Relaxed surfaces of Y6Ga2N (Fm-3m)

Miller indices refer to the conventional cell with roughly a = 9.4 Å. A slab's termination, or an adsorbate's site, needn't be the most stable one. Unless it was free, the lattice is the bulk crystal's, which may come from another functional.

A (100) slab (6 Ga, 3 N and 18 Y atoms), relaxed in PBEsol with the first 9 atoms held:
27
Lattice="6.6522 0 0 0 6.6522 0 0 0 27.0986" pbc="T T F"
Y 0 0 12.432
Ga 3.326 0 12.393
Ga 0 3.326 12.393
Y 3.326 3.326 12.354
N 0 0 14.745
Y 1.635 1.635 14.745
Y 5.017 1.635 14.745
Y 1.635 5.017 14.745
Y 5.017 5.017 14.745
Y 0 0 7.506
Y 3.326 3.326 7.689
Ga 3.326 0 8.049
Ga 0 3.326 8.049
Y 1.683 1.679 9.989
Y 4.973 1.683 9.989
N 3.326 3.326 10.01
Y 1.679 4.969 9.989
Y 4.969 4.973 9.989
Ga 3.326 0 16.985
Ga 0 3.326 16.985
Y 0 0 17.129
Y 3.326 3.326 17.13
N 3.326 3.326 19.405
Y 4.501 1.306 19.562
Y 1.306 2.152 19.562
Y 5.346 4.501 19.562
Y 2.152 5.346 19.562

A (111) slab (6 Ga, 3 N and 18 Y atoms), relaxed in PBEsol:
27
Lattice="6.6522 0 0 -3.3261 5.761 0 0 0 28.8787" pbc="T T F"
Y 0 1.878 7.582
Y -1.699 4.822 7.582
Y 1.699 4.822 7.582
Ga 3.326 1.92 7.92
N 0 0 8.999
Y 1.634 0.943 10.331
Y 5.018 0.943 10.331
Ga 0 3.841 10.32
Y 3.326 3.874 10.331
Ga 0 0 13.088
Y -1.637 2.896 13.108
Y 1.637 2.896 13.108
Y 0 5.73 13.108
N 0 3.841 14.439
Ga 3.326 1.92 15.79
Y 0 1.951 15.771
Y -1.637 4.785 15.771
Y 1.637 4.785 15.771
Y 1.692 0.977 18.547
Y 4.96 0.977 18.547
Y 3.326 3.807 18.547
Ga 0 3.841 18.559
N 3.326 1.92 19.879
Ga 0 0 20.959
Y 3.326 0.042 21.297
Y 1.699 2.859 21.297
Y 4.953 2.859 21.297

A (110) slab (8 Ga, 4 N and 24 Y atoms), relaxed in PBEsol:
36
Lattice="6.6522 0 0 0 9.4076 0 0 0 28.6596" pbc="T T F"
Y 0.619 0 7.973
Y 1.168 4.704 8.089
Y 3.349 2.389 9.152
Y 3.349 7.018 9.152
N 3.113 4.704 9.261
Ga 0.163 2.368 9.617
Ga 0.163 7.039 9.617
Y 5.121 4.704 10.663
Y 5.15 0 10.902
Y 1.747 0 11.061
Y 1.89 4.704 11.216
Ga 3.393 2.335 12.605
Ga 3.393 7.073 12.605
N 6.651 0 12.682
Y 6.633 2.325 12.711
Y 6.633 7.082 12.711
Y 1.758 0 14.184
Y 4.86 4.704 14.268
Y 5.118 0 14.392
Y 1.568 4.704 14.476
Y 3.345 2.378 15.949
Y 3.345 7.029 15.949
N 3.327 4.704 15.978
Ga 6.585 2.369 16.055
Ga 6.585 7.039 16.055
Y 1.436 0 17.443
Y 1.579 4.704 17.599
Y 4.828 4.704 17.758
Y 4.857 0 17.997
Ga 3.164 2.336 19.042
Ga 3.164 7.072 19.042
N 0.213 0 19.399
Y 6.629 2.314 19.508
Y 6.629 7.093 19.508
Y 2.158 0 20.571
Y 2.707 4.704 20.686

A (311) slab (8 Ga, 4 N and 24 Y atoms), relaxed in PBEsol with the first 18 atoms held:
36
Lattice="6.6522 0 0 -3.3261 11.0314 0 0 0 25.2984" pbc="T T F"
Y 1.691 3.535 10.534
Y 4.962 3.535 10.534
Y 0 9.042 10.487
Ga 3.326 9.026 10.522
N 3.326 5.014 11.231
Ga 3.326 1.003 11.94
Y -1.691 6.494 11.928
Y 1.691 6.494 11.928
Y 0 0.986 11.975
Y 3.326 4.028 13.323
Ga 0 4.011 13.358
Y -1.691 9.552 13.37
Y 1.691 9.552 13.37
N 0 0 14.067
Y 1.635 1.479 14.765
Y 5.017 1.479 14.765
Y 0 7.003 14.812
Ga 3.326 7.02 14.777
Y 0 3.68 7.609
Y -1.585 8.398 7.739
Y 1.585 8.398 7.739
Ga 3.326 2.97 8.083
N 0 9.93 8.378
Y 1.722 0.505 8.892
Y 4.931 0.505 8.892
Y 3.326 5.82 9.022
Ga 0 6.157 9.299
Ga 0 9.888 15.999
Y 3.326 10.226 16.277
Y 1.605 4.509 16.407
Y 5.048 4.509 16.407
N 0 6.116 16.921
Ga 0 2.044 17.216
Y -1.585 7.647 17.559
Y 1.585 7.647 17.559
Y 3.326 1.334 17.69
